Relaxed structures from a DFT study of a vacancy of Ge next to a vacancy of Si in SiGe (F-43m); an ordered alloy

They can include metastable forms, forms that only their symmetry keeps from distorting, and reference structures, such as a clean host or a free molecule. Many lattices were held, and may come from another functional. Learned potentials proposed many of the starting structures, and made any amorphous part.

A supercell with the defect (107 Ge and 107 Si atoms, charge -1, net moment 1 μB), relaxed in HSE06:
214
Lattice="-0.0001 0 -16.6403 16.6402 0 0.0001 0 -16.6402 0" pbc="T T T"
Ge 8.336 -8.316 -16.635
Ge 5.56 -5.523 -16.626
Ge 11.084 -5.483 -16.609
Ge 16.583 -5.491 -16.638
Ge 2.764 -2.77 -16.638
Ge 8.333 -2.55 -16.39
Si 12.52 -15.565 -15.541
Si 6.988 -15.334 -15.288
Si 1.387 -15.249 -15.258
Si 9.746 -12.579 -15.308
Si 4.188 -12.499 -15.266
Si 15.252 -12.486 -15.26
Si 1.393 -9.708 -15.256
Si 6.966 -9.737 -15.263
Si 12.472 -9.717 -15.263
Si 15.243 -6.924 -15.252
Si 1.389 -4.17 -15.251
Si 4.154 -1.391 -15.252
Si 4.18 -6.935 -15.241
Si 9.708 -6.911 -15.248
Si 6.931 -4.115 -15.21
Si 12.468 -4.083 -15.24
Si 15.266 -1.394 -15.241
Ge 11.146 -14.088 -14.061
Ge 8.359 -0.31 -14.11
Ge 0 -13.867 -13.869
Ge 5.591 -13.909 -13.902
Ge 8.361 -11.159 -13.907
Ge 2.791 -11.105 -13.878
Ge 13.85 -11.121 -13.879
Ge 5.568 -8.347 -13.872
Ge 11.092 -8.32 -13.876
Ge 16.625 -8.332 -13.868
Ge 2.759 -5.575 -13.861
Ge 8.313 -5.539 -13.851
Ge 13.86 -5.518 -13.874
Ge 0.015 -2.784 -13.866
Ge 11.024 -2.738 -13.888
Ge 2.77 -0.001 -13.871
Ge 13.887 -0.004 -13.876
Ge 5.487 -2.805 -13.828
Si 9.712 -15.439 -12.669
Si 12.46 -12.6 -12.581
Si 4.182 -15.265 -12.501
Si 15.257 -15.257 -12.48
Si 1.395 -12.483 -12.488
Si 6.959 -12.52 -12.509
Si 4.174 -9.723 -12.483
Si 9.717 -9.742 -12.509
Si 15.234 -9.723 -12.485
Si 1.372 -6.954 -12.472
Si 6.938 -6.948 -12.48
Si 12.477 -6.921 -12.493
Si 4.118 -4.192 -12.452
Si 9.71 -4.153 -12.474
Si 15.262 -4.162 -12.478
Si 1.389 -1.39 -12.477
Si 6.933 -1.427 -12.514
Si 12.485 -1.404 -12.51
Ge 8.362 -13.973 -11.21
Ge 11.106 -11.159 -11.158
Ge 2.789 -13.876 -11.109
Ge 13.862 -13.877 -11.109
Ge 0.001 -11.096 -11.1
Ge 5.572 -11.119 -11.109
Ge 2.779 -8.333 -11.093
Ge 8.331 -8.347 -11.109
Ge 13.86 -8.316 -11.1
Ge 5.544 -5.565 -11.086
Ge 11.092 -5.554 -11.086
Ge 16.636 -5.553 -11.08
Ge 2.754 -2.782 -11.073
Ge 8.304 -2.792 -11.089
Ge 13.872 -2.783 -11.094
Ge 0.001 -0.005 -11.093
Ge 5.556 -0.019 -11.112
Ge 11.091 -0.031 -11.133
Si 9.707 -12.535 -9.772
Si 1.397 -15.256 -9.715
Si 6.958 -15.274 -9.747
Si 12.463 -15.262 -9.733
Si 4.171 -12.487 -9.719
Si 15.246 -12.479 -9.718
Si 1.385 -9.709 -9.707
Si 6.941 -9.72 -9.714
Si 12.469 -9.724 -9.738
Si 9.705 -6.954 -9.707
Si 4.157 -6.942 -9.696
Si 15.239 -6.929 -9.693
Si 1.367 -4.158 -9.679
Si 6.928 -4.175 -9.695
Si 12.478 -4.16 -9.704
Si 4.157 -1.395 -9.704
Si 9.704 -1.398 -9.72
Si 15.251 -1.384 -9.699
Ge 0.004 -13.866 -8.336
Ge 5.57 -13.878 -8.349
Ge 11.089 -13.872 -8.338
Ge 2.779 -11.096 -8.327
Ge 8.334 -11.119 -8.35
Ge 13.867 -11.078 -8.333
Ge 0 -8.313 -8.318
Ge 5.554 -8.329 -8.316
Ge 11.098 -8.324 -8.31
Ge 8.323 -5.563 -8.314
Ge 2.772 -5.545 -8.306
Ge 13.855 -5.536 -8.294
Ge 5.545 -2.778 -8.313
Ge 11.089 -2.772 -8.318
Ge 16.62 -2.769 -8.284
Ge 2.764 -0.004 -8.308
Ge 8.327 -0.005 -8.329
Ge 13.849 0.001 -8.329
Si 15.249 -15.247 -6.952
Si 12.474 -12.463 -6.957
Si 4.176 -15.255 -6.949
Si 9.708 -15.254 -6.939
Si 1.387 -12.475 -6.941
Si 6.941 -12.484 -6.948
Si 4.16 -9.706 -6.932
Si 9.705 -9.708 -6.928
Si 15.247 -9.687 -6.93
Si 1.377 -6.92 -6.921
Si 6.934 -6.935 -6.917
Si 12.462 -6.902 -6.893
Si 4.157 -4.152 -6.913
Si 9.706 -4.164 -6.93
Si 15.22 -4.138 -6.889
Si 1.36 -1.372 -6.893
Si 6.938 -1.388 -6.936
Si 12.465 -1.376 -6.925
Ge 2.788 -13.863 -5.564
Ge 8.321 -13.867 -5.551
Ge 13.878 -13.838 -5.584
Ge 0.004 -11.076 -5.553
Ge 5.558 -11.088 -5.553
Ge 8.326 -2.775 -5.551
Ge 11.085 -16.629 -5.534
Ge 16.584 -16.626 -5.503
Ge 11.095 -11.093 -5.543
Ge 2.773 -8.31 -5.544
Ge 8.33 -8.295 -5.514
Ge 13.861 -8.297 -5.53
Ge 5.553 -5.538 -5.525
Ge 11.092 -5.477 -5.475
Ge 16.625 -5.531 -5.527
Ge 2.767 -2.764 -5.52
Ge 13.826 -2.742 -5.491
Ge 5.553 0 -5.549
Si 1.392 -15.241 -4.179
Si 6.929 -15.246 -4.163
Si 12.496 -15.205 -4.197
Si 4.166 -12.468 -4.165
Si 9.708 -12.486 -4.157
Si 15.257 -12.462 -4.174
Si 1.381 -9.683 -4.155
Si 12.474 -9.693 -4.153
Si 9.693 -1.389 -4.152
Si 6.94 -9.701 -4.147
Si 4.155 -6.92 -4.147
Si 9.703 -6.87 -4.099
Si 15.226 -6.892 -4.131
Si 1.359 -4.135 -4.135
Si 6.946 -4.14 -4.136
Si 4.171 -1.374 -4.142
Si 15.163 -1.342 -4.07
Si 12.42 -4.029 -4.027
Ge 2.759 -16.633 -2.78
Ge 8.324 -16.63 -2.785
Ge 5.548 -13.865 -2.779
Ge 11.092 -13.897 -2.781
Ge 0.035 -13.831 -2.8
Ge 2.788 -11.067 -2.777
Ge 8.326 -11.105 -2.767
Ge 13.863 -11.092 -2.774
Ge 5.566 -8.293 -2.763
Ge 11.091 -8.298 -2.757
Ge 16.624 -8.296 -2.764
Ge 2.76 -5.53 -2.761
Ge 13.766 -16.54 -2.666
Ge 13.836 -5.482 -2.741
Ge 8.345 -5.434 -2.675
Ge 5.565 -2.762 -2.742
Ge 16.594 -2.747 -2.746
Ge 11.106 -2.514 -2.56
Si 9.982 -15.557 -1.413
Si 4.135 -15.236 -1.402
Si 15.299 -15.201 -1.41
Si 7.018 -12.576 -1.386
Si 12.494 -12.51 -1.4
Si 1.397 -12.449 -1.393
Si 4.197 -9.707 -1.382
Si 9.716 -9.712 -1.383
Si 15.238 -9.692 -1.385
Si 1.361 -6.903 -1.372
Si 6.957 -6.899 -1.365
Si 12.456 -6.889 -1.368
Si 4.163 -4.15 -1.375
Si 1.377 -1.376 -1.382
Si 15.143 -4.039 -1.334
Si 6.953 -1.346 -1.348
Si 9.711 -3.965 -1.231
Si 12.124 -0.701 -1.007
Ge 8.475 -14.065 -0.067
Ge 5.51 -16.623 -0.019
Ge 16.634 -16.629 0
Ge 2.765 -13.853 -0.005
Ge 13.882 -13.896 -0.005
Ge 5.604 -11.142 -0.015
Ge 11.105 -11.123 -0.016
Ge 16.633 -11.084 -0.005
Ge 2.783 -8.309 0.001
Ge 13.846 -8.301 0.001
Ge 13.687 -2.54 -0.002

A supercell with the defect (107 Ge and 107 Si atoms, charge -1, net moment 3 μB), relaxed in HSE06:
214
Lattice="-0.0001 0 -16.6403 16.6402 0 0.0001 0 -16.6402 0" pbc="T T T"
Ge 11.093 -5.528 -16.632
Ge 16.62 -5.528 -16.634
Ge 8.308 -2.74 -16.631
Ge 13.85 -2.709 -16.604
Si 12.439 -15.602 -15.584
Si 9.691 -12.591 -15.367
Si 1.394 -15.255 -15.259
Si 6.979 -15.239 -15.326
Si 4.172 -12.484 -15.263
Si 15.219 -12.523 -15.274
Si 1.372 -9.724 -15.261
Si 6.953 -9.732 -15.266
Si 12.467 -9.725 -15.268
Si 4.166 -6.951 -15.255
Si 9.71 -6.932 -15.256
Si 15.246 -6.938 -15.254
Si 1.402 -4.175 -15.251
Si 4.16 -1.386 -15.255
Si 9.733 -1.381 -15.259
Si 6.928 -4.152 -15.249
Si 12.488 -4.15 -15.242
Si 15.309 -1.416 -15.224
Ge 11.104 -14.058 -14.078
Ge 5.575 -13.881 -13.9
Ge 16.63 -13.877 -13.882
Ge 8.35 -11.156 -13.919
Ge 2.773 -11.103 -13.877
Ge 13.851 -11.123 -13.889
Ge 5.562 -8.341 -13.875
Ge 11.094 -8.329 -13.875
Ge 16.63 -8.333 -13.871
Ge 2.78 -5.566 -13.864
Ge 8.319 -5.546 -13.871
Ge 13.867 -5.549 -13.862
Ge 5.536 -2.778 -13.863
Ge 11.087 -2.776 -13.864
Ge 2.776 -0.001 -13.866
Ge 8.308 -0.009 -13.9
Ge 13.85 -0.036 -13.931
Ge 0.04 -2.797 -13.843
Si 12.453 -12.59 -12.598
Si 4.175 -15.255 -12.495
Si 9.717 -15.281 -12.532
Si 15.226 -15.268 -12.52
Si 1.379 -12.488 -12.491
Si 6.945 -12.493 -12.504
Si 4.162 -9.716 -12.488
Si 9.709 -9.739 -12.511
Si 15.237 -9.727 -12.491
Si 1.381 -6.946 -12.48
Si 6.937 -6.941 -12.484
Si 12.477 -6.94 -12.48
Si 4.156 -4.168 -12.472
Si 9.7 -4.167 -12.474
Si 15.259 -4.168 -12.473
Si 1.402 -1.39 -12.466
Si 6.928 -1.392 -12.488
Si 12.488 -1.399 -12.49
Ge 11.098 -11.154 -11.157
Ge 2.774 -13.872 -11.107
Ge 8.342 -13.88 -11.126
Ge 13.848 -13.884 -11.127
Ge 5.555 -11.103 -11.108
Ge 16.633 -11.1 -11.101
Ge 2.775 -8.326 -11.096
Ge 8.328 -8.336 -11.107
Ge 13.862 -8.331 -11.097
Ge -0.001 -5.555 -11.086
Ge 5.553 -5.551 -11.09
Ge 11.092 -5.552 -11.088
Ge 2.781 -2.777 -11.074
Ge 8.319 -2.77 -11.095
Ge 13.867 -2.778 -11.091
Ge 5.548 -0.002 -11.093
Ge 11.093 -0.008 -11.112
Ge 16.62 -0.007 -11.113
Si 1.374 -15.257 -9.721
Si 6.951 -15.257 -9.722
Si 12.471 -15.26 -9.717
Si 4.162 -12.485 -9.719
Si 9.711 -12.491 -9.724
Si 15.234 -12.489 -9.728
Si 1.382 -9.711 -9.712
Si 6.935 -9.711 -9.715
Si 12.47 -9.735 -9.733
Si 4.159 -6.934 -9.706
Si 9.705 -6.938 -9.702
Si 15.246 -6.939 -9.702
Si 1.381 -4.16 -9.695
Si 6.937 -4.156 -9.699
Si 12.477 -4.16 -9.701
Si 4.166 -1.386 -9.689
Si 9.71 -1.384 -9.708
Si 15.246 -1.387 -9.703
Ge 2.763 -16.636 -8.315
Ge 8.33 -16.635 -8.316
Ge 5.558 -13.866 -8.336
Ge 11.091 -13.871 -8.322
Ge 16.624 -13.868 -8.332
Ge 2.773 -11.094 -8.329
Ge 8.326 -11.095 -8.332
Ge 13.858 -11.1 -8.326
Ge -0.002 -8.321 -8.32
Ge 5.55 -8.318 -8.323
Ge 11.095 -8.323 -8.317
Ge 2.775 -5.544 -8.314
Ge 8.328 -5.534 -8.304
Ge 13.862 -5.544 -8.309
Ge 5.562 -2.766 -8.299
Ge 11.094 -2.766 -8.312
Ge 16.63 -2.769 -8.307
Ge 13.855 0.001 -8.317
Si 4.172 -15.249 -6.942
Si 9.707 -15.246 -6.919
Si 15.238 -15.25 -6.928
Si 1.377 -12.478 -6.947
Si 6.936 -12.478 -6.942
Si 12.474 -12.483 -6.928
Si 4.158 -9.703 -6.938
Si 9.706 -9.709 -6.931
Si 15.244 -9.703 -6.938
Si 1.382 -6.928 -6.93
Si 6.935 -6.926 -6.93
Si 12.47 -6.908 -6.905
Si 4.163 -4.153 -6.925
Si 9.709 -4.13 -6.901
Si 15.237 -4.149 -6.914
Si 1.373 -1.38 -6.917
Si 6.953 -1.374 -6.908
Si 12.467 -1.372 -6.916
Ge 2.777 -13.859 -5.567
Ge 5.549 -11.086 -5.555
Ge 16.635 -11.087 -5.553
Ge 5.562 -16.625 -5.533
Ge 11.09 -16.624 -5.515
Ge 16.618 -16.63 -5.525
Ge 8.307 -13.859 -5.541
Ge 13.848 -13.869 -5.528
Ge 11.084 -11.103 -5.537
Ge 2.773 -8.312 -5.547
Ge 8.326 -8.309 -5.545
Ge 13.858 -8.314 -5.54
Ge 5.555 -5.532 -5.537
Ge 11.098 -5.483 -5.486
Ge 16.633 -5.539 -5.541
Ge 2.773 -2.764 -5.538
Ge 13.851 -2.751 -5.517
Ge 8.351 -2.722 -5.484
Si 1.4 -15.248 -4.174
Si 4.151 -12.467 -4.173
Si 15.25 -12.476 -4.165
Si 1.377 -9.693 -4.162
Si 6.936 -9.699 -4.162
Si 12.474 -9.712 -4.157
Si 4.162 -6.922 -4.156
Si 15.234 -6.913 -4.151
Si 1.38 -4.15 -4.153
Si 4.172 -1.378 -4.156
Si 6.954 -15.249 -4.123
Si 12.44 -15.226 -4.107
Si 9.707 -12.503 -4.138
Si 9.711 -6.916 -4.149
Si 6.946 -4.137 -4.148
Si 12.453 -4.042 -4.051
Si 15.22 -1.366 -4.118
Si 9.691 -1.273 -4.049
Ge 2.778 -16.634 -2.775
Ge 0.033 -13.845 -2.796
Ge 5.536 -13.848 -2.792
Ge 2.777 -11.073 -2.781
Ge 8.307 -11.1 -2.782
Ge 13.848 -11.113 -2.771
Ge 5.558 -8.304 -2.774
Ge 11.091 -8.319 -2.769
Ge 16.624 -8.309 -2.772
Ge 2.774 -5.533 -2.768
Ge 8.342 -5.514 -2.76
Ge 13.848 -5.513 -2.756
Ge 16.63 -2.759 -2.764
Ge 5.575 -2.74 -2.76
Ge 13.835 -16.602 -2.708
Ge 10.955 -13.957 -2.684
Ge 8.424 -16.413 -2.608
Ge 11.104 -2.561 -2.582
Si 4.168 -15.247 -1.394
Si 15.299 -15.227 -1.413
Si 1.4 -12.467 -1.393
Si 6.954 -12.517 -1.392
Si 12.44 -12.533 -1.415
Si 4.171 -9.699 -1.391
Si 9.707 -9.721 -1.394
Si 15.238 -9.713 -1.391
Si 1.374 -6.919 -1.384
Si 6.951 -6.919 -1.384
Si 12.471 -6.923 -1.381
Si 4.175 -4.145 -1.386
Si 9.718 -4.108 -1.359
Si 15.226 -4.12 -1.373
Si 1.394 -1.382 -1.386
Si 6.979 -1.314 -1.402
Si 12.439 -1.056 -1.039
Ge 8.423 -14.032 -0.226
Ge 2.778 -13.866 -0.006
Ge 13.834 -13.933 -0.038
Ge 5.561 -11.107 -0.015
Ge 11.09 -11.126 -0.016
Ge 16.617 -11.116 -0.01
Ge 2.763 -8.326 -0.005
Ge 8.33 -8.325 -0.005
Ge 13.855 -8.324 -0.002
Ge 5.548 -5.548 0.001
Ge 2.776 -2.774 0.001
Ge 0.006 0.001 -0.001
Ge 5.547 0.001 -0.001
